Relaxed crystal structures

Fe6Si2B (P-62m), relaxed in PBEsol:
{"group": "P-62m", "cell": {"a": 6.119, "c": 2.877}, "sites": [["Fe", "3f", 0.2437, 0, 0], ["Fe", "3g", 0.6145, 0, 0.5], ["Si", "2c", "1/3", "2/3", 0], ["B", "1b", 0, 0, 0.5]]}
